Relaxed structures from a DFT study of interstitial H in amorphous In-Ga-Zn oxide (In:Ga:Zn = 4:1:1)

They can include metastable forms and reference structures, such as a clean host or a free molecule. Learned potentials proposed many of the starting structures, and made any amorphous part.

A periodic cell (Ga12HIn48O102Zn12, charge -1), relaxed in HSE06:
175
Lattice="13.1555 0 0 0 13.1555 0 0 0 13.1555" pbc="T T T"
O 1.109 0.581 0.106
O 4.792 3.405 0.143
In 3.581 7.267 0.158
In 8.873 3.733 0.412
In 7.145 6.94 0.452
O 9.593 11.177 0.624
In 5.982 1.713 0.724
Ga 11.451 1.548 0.844
O 2.348 5.59 0.778
O 2.421 11.448 0.789
O 9.622 1.756 1.043
In 2.98 0.41 1.114
In 0.388 11.974 1.236
O 11.655 12.923 1.236
O 12.173 5.341 1.279
In 10.556 6.698 1.295
O 0.726 8.224 1.316
O 5.307 10.948 1.425
O 7.375 0.199 1.528
In 3.604 4.136 1.622
O 8.882 7.955 1.632
O 7.362 3.084 1.752
In 3.547 9.945 1.881
O 9.736 4.728 2.083
O 6.451 5.933 2.082
In 0.73 6.248 2.096
O 3.819 7.893 2.124
O 2.709 2.349 2.263
O 12.055 2.498 2.311
O 4.736 0.568 2.414
O 12.3 10.707 2.516
In 10.406 11.553 2.534
Ga 11.621 4.257 2.671
In 8.54 1.528 2.844
In 6.245 12.12 2.843
O 1.337 0.029 2.883
O 11.79 7.316 3.058
In 0.799 2.194 3.211
In 7.795 4.848 3.176
In 13.107 8.962 3.209
O 0.666 4.365 3.277
In 5.133 6.921 3.397
O 2.017 10.066 3.395
O 8.52 10.941 3.358
O 3.93 5.009 3.497
O 6.288 8.692 3.455
In 8.361 8.768 3.495
O 10.143 0.054 3.887
O 1.645 6.984 3.891
In 3.792 1.59 4.005
O 7.303 0.402 4.171
O 8.733 6.52 4.264
O 8.35 3.139 4.358
O 11.181 4.7 4.453
O 5.392 11.137 4.467
O 5.352 2.763 4.625
In 1.685 11.885 4.563
In 2.161 5.047 4.682
O 6.328 5.586 4.798
In 10.779 6.925 4.823
O 10.104 8.932 4.767
Zn 8.598 12.271 4.881
O 12.804 1.941 4.955
In 2.435 8.645 4.989
O 2.253 2.706 5.077
O 3.171 0.068 5.25
In 11.714 0.27 5.24
Ga 5.823 9.435 5.23
O 4.501 7.979 5.284
O 0.145 8.756 5.407
O 12.924 11.776 5.362
Zn 9.519 4.127 5.502
Ga 5.148 4.348 5.501
In 6.985 1.91 5.632
O 7.496 8.594 5.678
Ga 7.485 6.722 5.802
In 12.525 3.797 5.886
O 2.679 10.556 5.97
O 0.8 5.226 6.211
In 4.598 12.019 6.234
O 3.753 5.213 6.354
In 9.195 9.521 6.537
Zn 12.683 10.232 6.582
O 8.775 11.575 6.63
O 8.639 1.249 6.657
O 8.589 5.495 6.722
Ga 1.908 1.938 6.76
O 11.424 6.596 6.802
In 0.358 7.137 6.841
O 5.82 0.535 6.878
O 2.433 7.707 6.87
O 5.528 10.25 6.95
O 6.078 3.602 7.048
O 10.715 3.603 6.958
Ga 4.218 7.015 6.986
O 11.319 0.393 7.268
O 6.162 6.79 7.317
O 0.42 2.876 7.498
O 10.996 9.984 7.642
O 1.463 0.429 7.744
Zn 10.063 1.952 7.741
O 3.345 2.572 7.783
Ga 2.451 10.411 7.796
Zn 10.511 11.842 7.816
In 7.667 13.086 7.989
In 7.122 4.952 8.217
In 10.302 5.342 8.162
O 8.766 8.363 8.177
O 0.694 10.262 8.162
O 3.628 11.871 8.196
In 5.295 2.024 8.401
In 3.169 4.51 8.463
Zn 12.872 0.53 8.556
O 3.893 6.453 8.833
O 0.581 7.03 8.891
Zn 7.044 7.895 8.896
O 3.398 9.322 8.968
O 7.201 1.75 9.073
In 5.113 10.537 9.09
Ga 0.204 3.469 9.202
O 8.783 4.319 9.221
O 9.137 12.12 9.305
In 2.678 0.121 9.442
O 6.558 12.043 9.38
In 10.256 8.839 9.48
O 11.865 4.473 9.646
O 11.946 12.239 9.6
O 10.145 1.682 9.661
In 2.292 7.788 9.747
O 1.601 4.469 9.801
O 10.236 6.675 9.871
O 4.495 1.039 10.047
O 6.912 6.169 9.954
O 6.648 9.437 9.956
O 13.072 1.889 10.133
O 4.579 3.914 10.072
In 12.266 6.575 10.243
In 0.052 10.59 10.155
Ga 10.435 13.112 10.189
Ga 7.849 10.901 10.306
O 12.065 8.831 10.44
Zn 8.254 2.365 10.495
O 1.654 11.87 10.536
In 5 5.879 10.716
H 2.17 1.319 10.797
Zn 11.121 2.92 10.918
Zn 8.824 5.452 10.879
O 9.33 9.948 10.966
Zn 5.791 13.058 11.105
O 1.456 9.135 11.231
O 4.595 11.272 11.177
O 3.013 6.566 11.355
In 3.867 2.47 11.562
O 9.367 3.482 11.635
Ga 0.683 1.779 11.927
In 1.578 5.108 11.909
In 2.694 10.738 11.899
O 7.247 11.659 11.942
O 0.091 6.486 11.995
O 10.255 13.149 11.963
O 7.158 1.342 12.057
O 1.962 3.146 12.294
O 12.146 2.367 12.521
O 5.366 6.462 12.636
In 12.973 8.612 12.609
In 5.771 10.27 12.646
O 12.839 10.79 12.583
Zn 11.207 11.693 12.743
O 4.394 0.772 12.766
O 8.682 5.793 12.813
O 7.204 8.839 12.858
O 3.85 9.278 12.934
O 10.971 8.16 13.044
In 9.216 9.283 12.987
In 8.458 13.041 12.96

A periodic cell (Ga12HIn48O102Zn12, charge -1), relaxed in r2SCAN:
175
Lattice="13.1555 0 0 0 13.1555 0 0 0 13.1555" pbc="T T T"
O 1.18 0.554 0.224
O 4.953 3.339 0.208
In 6.995 6.82 0.234
In 3.236 7.372 0.15
In 8.949 3.712 0.414
O 1.129 7.934 0.628
O 9.631 11.164 0.563
Ga 11.472 1.479 0.722
In 6.041 1.613 0.781
O 2.253 5.51 0.829
O 2.528 11.42 0.831
O 9.643 1.695 0.874
In 3.061 0.335 1.141
O 12.251 5.43 1.19
In 10.524 6.668 1.191
O 11.733 12.884 1.195
In 0.47 11.854 1.288
O 5.462 10.98 1.4
O 7.451 0.179 1.518
In 3.623 4.141 1.532
O 8.95 8.021 1.578
O 7.428 3.073 1.748
O 6.472 5.963 2.006
In 3.738 9.987 1.992
O 12.151 2.513 2.077
O 9.816 4.726 2.06
In 0.643 6.566 2.147
O 12.276 10.439 2.147
O 2.729 2.319 2.183
O 3.683 7.899 2.199
O 4.807 0.53 2.41
In 10.417 11.607 2.462
Ga 11.803 4.254 2.592
In 8.566 1.535 2.835
In 6.408 12.036 2.9
O 1.321 13.125 2.943
O 11.849 7.391 3.004
In 0.8 2.135 3.139
In 7.768 4.825 3.139
O 0.551 4.343 3.267
In 5.108 6.933 3.337
O 8.376 10.904 3.251
O 3.93 5.003 3.401
O 6.234 8.736 3.439
In 8.31 8.721 3.43
O 2.189 10.207 3.419
O 10.026 0.292 3.64
In 3.84 1.651 3.911
In 12.045 9.39 3.893
O 1.543 6.942 4.003
O 8.663 6.503 4.165
O 7.333 0.334 4.271
O 8.329 3.124 4.364
O 11.211 4.548 4.41
O 5.234 11.139 4.405
O 5.41 2.805 4.478
In 2.132 4.997 4.545
O 11.03 11.231 4.486
In 10.715 6.631 4.623
In 1.794 11.912 4.635
O 6.282 5.638 4.701
O 10.144 8.704 4.713
Zn 8.792 12.158 4.747
O 12.733 1.813 4.826
O 2.225 2.745 4.94
In 2.386 8.692 4.875
In 11.696 0.036 4.971
Ga 5.843 9.506 5.229
O 3.17 0.277 5.343
O 4.508 8.108 5.338
Ga 5.143 4.368 5.408
Zn 9.52 3.985 5.538
O 0.133 8.912 5.517
In 6.96 1.92 5.642
O 7.54 8.573 5.661
Ga 7.413 6.673 5.807
In 12.546 3.611 5.916
O 0.102 12.017 5.854
O 2.833 10.583 5.999
O 3.744 5.356 6.111
In 4.572 12.078 6.234
O 0.924 5.077 6.351
O 8.781 11.409 6.514
Ga 2.084 1.757 6.565
O 8.505 5.391 6.629
O 11.462 6.583 6.59
In 9.306 9.316 6.551
In 0.333 7.125 6.764
O 2.352 7.739 6.798
Zn 12.812 10.327 6.799
O 6.057 3.614 6.892
O 5.838 10.519 6.918
O 11.157 0.354 7.015
O 5.757 0.589 6.956
O 8.414 1.317 6.997
O 10.728 3.642 6.991
Ga 4.23 7.125 6.986
O 6.154 6.803 7.305
O 0.46 2.549 7.419
O 1.67 0.272 7.601
O 3.306 2.727 7.598
Zn 10.485 11.778 7.629
Zn 12.963 0.095 7.736
Zn 10.082 1.96 7.713
O 11.044 9.912 7.652
In 7.572 12.704 7.71
In 2.564 4.744 7.792
Ga 2.613 10.356 7.801
In 10.18 5.695 7.99
O 9.077 7.9 8.144
O 0.884 10.257 8.296
O 3.715 11.833 8.283
In 5.161 2.144 8.362
In 7.097 4.737 8.366
O 3.713 6.364 8.691
O 0.514 6.908 8.844
Zn 7.178 7.759 8.844
O 3.655 9.143 8.771
In 5.253 10.55 9.074
Ga 0.496 2.985 9.217
O 8.975 4.587 9.211
O 9.197 12.012 9.168
O 12.069 12.361 9.345
In 2.603 0.153 9.427
O 6.711 2.92 9.442
O 6.617 12.199 9.446
In 10.51 8.677 9.533
O 9.965 1.625 9.634
O 1.707 4.316 9.601
In 2.216 7.831 9.627
O 6.944 9.486 9.622
O 12.108 3.881 9.679
O 10.696 6.541 9.946
O 4.344 1.115 10.049
O 6.739 6.16 9.951
Ga 10.491 13.063 10.023
H 3.181 4.097 10.062
O 1.01 1.516 10.215
In 0.171 10.825 10.214
O 4.168 4.001 10.274
In 12.617 5.867 10.346
Ga 8.028 10.89 10.265
O 12.261 9.058 10.455
Zn 8.107 2.313 10.554
In 4.775 6.006 10.63
O 1.788 12.03 10.76
Zn 11.005 2.829 10.853
Zn 9.072 5.422 10.916
O 9.464 9.846 10.906
O 1.617 9.227 11.12
O 4.741 11.203 11.144
Zn 5.747 13.022 11.118
O 2.774 6.579 11.306
O 9.335 3.451 11.607
In 3.997 2.466 11.694
O 10.313 13.031 11.808
O 7.403 11.538 11.921
O 7.145 1.223 11.976
In 2.844 10.724 11.953
Ga 0.798 1.718 12.055
In 1.36 5.087 12.088
O 12.17 2.159 12.298
O 2.06 3.099 12.325
In 12.969 8.758 12.445
O 12.959 10.893 12.516
O 5.101 6.451 12.633
O 7.262 8.701 12.649
O 4.462 0.672 12.741
In 5.898 10.224 12.668
Zn 11.268 11.665 12.715
O 8.753 5.816 12.79
O 11.044 8.084 12.915
In 9.262 9.241 12.934
In 8.542 13.011 12.915
O 3.992 9.289 12.997

A periodic cell (Ga12HIn48O102Zn12, charge -1), relaxed in HSE06:
175
Lattice="13.1555 0 0 0 13.1555 0 0 0 13.1555" pbc="T T T"
In 3.247 7.368 0.127
O 1.206 0.552 0.218
O 4.922 3.326 0.229
In 6.968 6.787 0.181
In 8.966 3.727 0.418
O 1.133 7.938 0.604
O 9.639 11.162 0.575
Ga 11.473 1.491 0.745
In 6.043 1.623 0.776
O 2.255 5.518 0.816
O 2.525 11.421 0.823
O 9.652 1.717 0.891
In 3.074 0.328 1.133
O 12.282 5.463 1.232
In 10.562 6.699 1.232
O 11.739 12.896 1.2
In 0.474 11.87 1.292
O 5.451 10.964 1.417
O 7.446 0.188 1.511
In 3.567 4.112 1.53
O 9.046 8.073 1.628
O 7.442 3.082 1.732
O 9.833 4.755 2.038
O 6.517 5.996 1.994
In 3.72 9.973 1.964
O 12.18 2.53 2.075
In 0.664 6.613 2.142
O 2.717 2.294 2.199
O 3.723 7.892 2.15
O 12.288 10.48 2.198
O 4.805 0.534 2.398
In 10.419 11.62 2.469
Ga 11.844 4.266 2.607
In 8.567 1.538 2.828
In 6.411 12.035 2.895
O 11.867 7.414 3.034
O 1.306 13.113 2.957
In 7.789 4.837 3.119
In 0.801 2.118 3.167
O 8.376 10.91 3.244
O 0.571 4.316 3.293
In 5.117 6.922 3.308
O 3.924 4.998 3.367
In 8.309 8.733 3.435
O 2.236 10.206 3.433
O 6.249 8.708 3.46
O 10.032 0.299 3.631
In 3.841 1.629 3.916
In 12.017 9.406 3.914
O 1.582 6.946 3.972
O 8.678 6.486 4.177
O 7.346 0.346 4.253
O 8.328 3.131 4.35
O 11.224 4.568 4.405
O 5.305 11.147 4.438
O 5.395 2.779 4.507
In 2.146 5.001 4.527
O 10.999 11.244 4.503
In 10.72 6.643 4.627
In 1.803 11.907 4.637
O 6.284 5.624 4.678
O 10.133 8.706 4.728
Zn 8.788 12.15 4.746
O 12.71 1.817 4.832
O 2.231 2.717 4.942
In 2.387 8.694 4.881
In 11.689 0.038 4.976
Ga 5.836 9.483 5.236
O 3.196 0.241 5.329
O 4.49 8.093 5.307
Ga 5.167 4.354 5.415
Zn 9.52 4.003 5.526
O 0.12 8.897 5.512
In 6.97 1.907 5.633
O 7.545 8.567 5.666
Ga 7.405 6.666 5.79
O 0.099 12.011 5.837
In 12.548 3.62 5.912
O 2.817 10.581 6.008
O 3.75 5.33 6.093
In 4.587 12.058 6.24
O 0.933 5.089 6.325
O 8.739 11.406 6.526
Ga 2.083 1.779 6.579
O 8.495 5.397 6.634
O 11.466 6.575 6.586
In 9.292 9.318 6.557
In 0.336 7.116 6.763
O 2.348 7.727 6.776
Zn 12.801 10.309 6.792
O 6.082 3.605 6.893
Ga 4.222 7.098 6.947
O 5.767 10.452 6.938
O 11.16 0.332 7.016
O 5.775 0.575 6.961
O 8.417 1.316 6.994
O 10.732 3.641 6.975
O 6.134 6.811 7.267
O 0.494 2.605 7.411
O 1.664 0.307 7.613
O 3.335 2.733 7.586
O 11.024 9.914 7.646
Zn 10.449 11.772 7.626
Zn 12.969 0.01 7.728
Zn 10.096 1.956 7.709
In 7.584 12.728 7.74
In 2.565 4.734 7.767
Ga 2.6 10.383 7.81
In 10.161 5.723 7.976
O 9.076 7.913 8.151
O 0.866 10.331 8.289
O 3.714 11.848 8.282
In 5.171 2.128 8.354
In 7.107 4.718 8.369
O 3.695 6.366 8.664
O 0.502 6.942 8.841
Zn 7.152 7.76 8.813
O 3.597 9.178 8.817
In 5.232 10.544 9.08
Ga 0.514 2.981 9.218
O 8.979 4.613 9.205
O 9.187 11.992 9.186
In 2.602 0.156 9.43
O 6.715 2.905 9.431
O 6.612 12.181 9.441
O 12.063 12.361 9.367
In 10.503 8.676 9.542
O 9.964 1.611 9.633
O 1.712 4.327 9.568
In 2.206 7.831 9.633
O 6.904 9.471 9.638
O 12.127 3.858 9.702
O 6.691 6.152 9.898
O 10.725 6.542 9.924
O 4.331 1.13 10.046
Ga 10.479 13.051 10.028
H 3.168 4.098 10.061
O 1.035 1.529 10.23
In 0.169 10.835 10.22
O 4.144 4.003 10.293
In 12.635 5.845 10.316
Ga 8.005 10.861 10.276
O 12.23 9.104 10.468
Zn 8.103 2.314 10.572
In 4.75 6 10.59
O 1.796 12.02 10.746
Zn 11.009 2.803 10.86
Zn 9.12 5.416 10.918
O 9.417 9.791 10.916
O 1.596 9.232 11.118
Zn 5.736 13.016 11.118
O 4.739 11.196 11.158
O 2.768 6.586 11.293
O 9.346 3.453 11.615
In 3.982 2.472 11.701
O 10.283 13.019 11.809
In 2.837 10.718 11.943
O 7.392 11.523 11.928
O 7.147 1.211 11.984
Ga 0.803 1.727 12.067
In 1.351 5.107 12.098
O 12.173 2.137 12.31
O 2.052 3.118 12.327
In 12.966 8.772 12.437
O 12.956 10.898 12.538
O 5.094 6.457 12.579
O 4.463 0.689 12.739
O 7.263 8.71 12.748
In 5.892 10.22 12.684
Zn 11.271 11.688 12.735
O 8.727 5.813 12.773
O 11.057 8.078 12.92
In 8.527 12.991 12.916
In 9.27 9.234 12.96
O 3.981 9.291 12.979

A periodic cell (Ga12In48O102Zn12), relaxed in r2SCAN:
174
Lattice="13.1555 0 0 0 13.1555 0 0 0 13.1555" pbc="T T T"
In 3.161 7.452 0.23
O 4.962 3.312 0.32
In 6.99 6.879 0.289
O 1.141 0.583 0.41
In 8.926 3.738 0.437
O 9.628 11.177 0.537
O 2.337 5.452 0.684
O 1.076 7.903 0.696
Ga 11.49 1.498 0.807
In 6.098 1.619 0.838
O 9.663 1.741 0.878
In 3.141 0.451 1.034
O 2.548 11.549 0.958
O 12.203 5.395 1.206
In 10.514 6.678 1.204
O 11.687 12.884 1.198
O 5.51 11.013 1.406
In 0.446 11.89 1.415
O 7.518 0.186 1.536
In 3.583 4.091 1.611
O 8.913 8.014 1.564
O 7.449 3.079 1.799
O 6.435 5.949 2.014
O 9.784 4.745 2.099
In 3.782 10.084 2.086
O 12.244 10.359 2.058
O 12.095 2.501 2.215
In 0.621 6.472 2.165
O 2.665 2.25 2.29
O 3.615 7.975 2.331
O 4.835 0.575 2.389
In 10.421 11.594 2.445
Ga 11.746 4.26 2.631
In 8.627 1.553 2.852
In 6.465 12.046 2.907
O 11.83 7.369 3.014
In 7.747 4.833 3.166
In 0.754 2.157 3.263
O 0.579 4.382 3.277
In 5.099 6.944 3.341
O 8.412 10.909 3.261
O 0.673 13.081 3.281
O 6.267 8.722 3.432
In 8.334 8.729 3.431
O 2.124 10.255 3.418
O 3.884 5.018 3.451
O 10.082 0.311 3.659
In 12.067 9.384 3.86
In 3.869 1.636 3.955
O 1.466 6.924 4.08
O 8.636 6.531 4.18
O 7.366 0.334 4.278
O 5.214 11.099 4.34
O 8.332 3.131 4.392
O 11.127 11.248 4.432
O 5.41 2.835 4.496
O 11.193 4.566 4.451
In 10.694 6.643 4.638
In 2.124 5 4.657
O 6.249 5.65 4.718
O 10.155 8.718 4.725
In 1.698 11.886 4.714
Zn 8.883 12.201 4.734
In 2.432 8.69 4.801
In 11.861 0.052 4.875
O 12.782 1.927 5.021
O 2.29 2.78 5.056
O 3.159 0.172 5.194
Ga 5.876 9.531 5.209
Ga 5.109 4.387 5.442
O 4.547 8.141 5.356
O 0.132 8.955 5.511
In 6.969 1.926 5.634
Zn 9.488 3.997 5.585
O 7.527 8.595 5.7
Ga 7.367 6.702 5.808
In 12.469 3.728 6.042
O 2.849 10.568 5.984
O 0.076 11.979 6.038
O 3.732 5.355 6.221
In 4.531 12.085 6.168
O 0.954 5.09 6.496
O 8.816 11.393 6.461
O 8.441 5.412 6.625
O 11.493 6.533 6.604
In 0.381 7.152 6.643
In 9.319 9.321 6.557
Ga 1.957 1.973 6.703
O 2.378 7.799 6.76
O 5.686 0.615 6.888
O 6.037 3.616 6.922
Zn 12.814 10.261 6.897
O 5.934 10.685 6.899
O 11.147 0.381 6.954
Ga 4.207 7.16 7.002
O 8.321 1.286 7.072
O 10.648 3.674 7.074
O 6.132 6.813 7.341
O 1.66 0.401 7.592
O 0.397 2.706 7.576
Zn 10.479 11.818 7.555
In 7.477 12.585 7.608
Zn 12.948 0.045 7.708
Zn 10.039 1.916 7.692
O 11.033 9.927 7.691
O 3.222 2.813 7.835
Ga 2.623 10.367 7.774
In 10.043 5.816 7.977
In 2.606 4.802 8.058
O 9.098 7.91 8.158
In 5.184 2.12 8.314
O 3.678 11.87 8.258
In 7.011 4.799 8.399
O 0.933 10.209 8.386
O 3.711 9.172 8.724
O 3.691 6.459 8.756
O 0.536 7.117 8.767
Zn 7.186 7.818 8.841
In 5.237 10.628 9.083
O 9.186 11.982 9.114
O 8.902 4.667 9.225
In 2.607 0.211 9.419
Ga 0.356 2.964 9.371
O 6.607 12.254 9.435
O 12.081 12.393 9.351
O 9.911 1.625 9.639
O 6.539 3.045 9.573
In 2.183 8.044 9.649
In 10.559 8.741 9.556
O 6.936 9.546 9.572
O 1.299 4.581 9.793
O 11.971 3.833 9.87
In 12.617 5.8 9.86
O 10.747 6.591 9.931
O 4.386 1.122 10.003
O 6.772 6.257 9.989
Ga 10.45 13.047 9.976
O 1.004 1.546 10.281
In 0.198 10.907 10.283
Ga 8.029 10.916 10.252
Zn 8.048 2.34 10.52
O 12.283 9.132 10.537
O 3.987 4.28 10.637
In 4.82 6.186 10.658
O 1.803 12.162 10.836
Zn 8.964 5.416 10.949
O 9.446 9.857 10.903
Zn 10.907 2.694 11.013
Zn 5.799 12.998 11.148
O 1.624 9.363 11.199
O 4.724 11.193 11.158
O 2.687 6.796 11.314
In 4.287 2.499 11.615
O 9.256 3.466 11.619
In 2.24 4.806 11.756
O 10.307 13.048 11.769
O 7.377 11.576 11.9
O 7.162 1.264 11.988
Ga 0.83 1.655 12.137
In 2.837 10.842 12.056
O 12.205 2.142 12.375
O 2.247 2.846 12.399
O 7.264 8.729 12.625
In 12.95 8.861 12.558
O 12.998 10.984 12.563
O 4.573 0.667 12.694
O 5.063 6.639 12.663
In 5.884 10.227 12.679
Zn 11.283 11.722 12.715
O 8.722 5.835 12.813
O 11.041 8.093 12.932
In 9.264 9.254 12.928
In 8.556 13.026 12.902
O 3.936 9.375 13.113
